Relaxed structures: amorphous W73Ni27

A learned potential made each cell by melting and quenching, and DFT then relaxed it at 0 K.

A cell of the glass, with its volume free (27 Ni and 73 W atoms), relaxed in r2SCAN:
100
Lattice="11.3737 0 0 0 11.3737 0 0 0 11.3737" pbc="T T T"
W 9.887 6.555 0.189
W 5.584 8.166 0.174
W 11.304 4.179 0.29
Ni 2.92 8.354 0.275
W 4.592 3.965 0.5
W 4.757 10.652 0.547
W 0.878 1.58 0.588
W 9.584 2.238 0.552
Ni 7.19 3.059 0.79
W 7.871 0.273 1.015
Ni 2.422 5.536 1.157
Ni 7.117 9.506 1.495
Ni 2.946 0.668 1.628
W 9.673 9.264 1.615
W 1.092 10.201 1.555
Ni 0.707 7.685 1.662
W 4.668 6.223 1.775
W 7.433 6.992 1.843
W 5.258 1.754 2.011
W 2.385 3.138 1.992
W 8.98 4.59 2.03
Ni 10.341 0.387 2.188
Ni 0.232 5.409 2.324
Ni 5.381 8.537 2.697
W 10.902 2.948 2.845
Ni 3.714 10.244 2.792
W 6.445 4.325 2.861
W 2.884 7.989 2.91
W 8.17 1.921 3.017
W 9.976 7.129 2.997
W 1.12 0.797 3.38
Ni 8.543 10.825 3.445
W 6.079 11.031 3.411
W 2.139 5.626 3.785
W 7.618 8.533 3.837
W 4.077 3.834 3.882
W 10.749 9.817 4.055
W 3.558 0.87 4.33
Ni 0.66 7.619 4.258
Ni 10.483 5.049 4.436
W 7.938 5.92 4.383
W 4.889 6.549 4.469
W 5.995 2.186 4.634
W 1.981 9.929 4.665
W 10.258 1.14 4.762
W 1.525 3.178 4.804
W 8.463 3.417 5.109
W 4.76 9.194 5.126
Ni 7.883 0.796 5.47
W 9.717 7.728 5.632
W 2.699 7.581 5.833
Ni 7.571 9.85 5.782
W 5.837 4.555 5.978
Ni 3.22 4.93 6.079
W 5.58 0.087 6.213
W 0.459 5.92 6.315
W 6.754 7.408 6.279
W 1.053 0.865 6.353
Ni 9.957 10.398 6.424
W 3.763 2.265 6.497
W 10.702 3.382 6.499
W 0.615 8.951 6.7
W 8.949 5.585 6.903
W 6.618 2.358 7.319
W 3.127 10.612 7.257
W 9.448 1.204 7.413
W 4.546 6.787 7.482
W 1.588 3.544 7.598
Ni 5.631 9.431 7.593
W 8.445 8.59 7.808
Ni 7.42 11.136 7.874
Ni 8.803 3.461 8.309
W 2.142 6.051 8.277
W 6.677 5.144 8.416
W 4.17 3.842 8.551
W 10.815 7.52 8.587
W 0.404 10.961 8.558
Ni 2.395 1.408 8.659
W 4.901 0.595 8.801
W 2.212 8.558 8.948
W 10.891 4.916 9.008
Ni 9.448 10.357 8.992
W 11.166 2.194 9.248
W 6.353 7.708 9.198
Ni 8.646 6.389 9.358
Ni 4.355 9.41 9.605
W 8.291 1.157 9.779
W 6.357 3.068 9.816
Ni 6.683 10.317 10.121
W 2.116 3.914 10.298
W 4.094 6.191 10.283
W 2.311 10.828 10.494
Ni 8.882 4.181 10.551
W 1.181 6.542 10.716
W 8.459 8.589 10.74
W 0.165 8.907 10.819
W 3.621 1.789 10.885
Ni 6.075 1.11 11.078
W 10.486 11.225 11.074
W 6.927 5.622 11.174
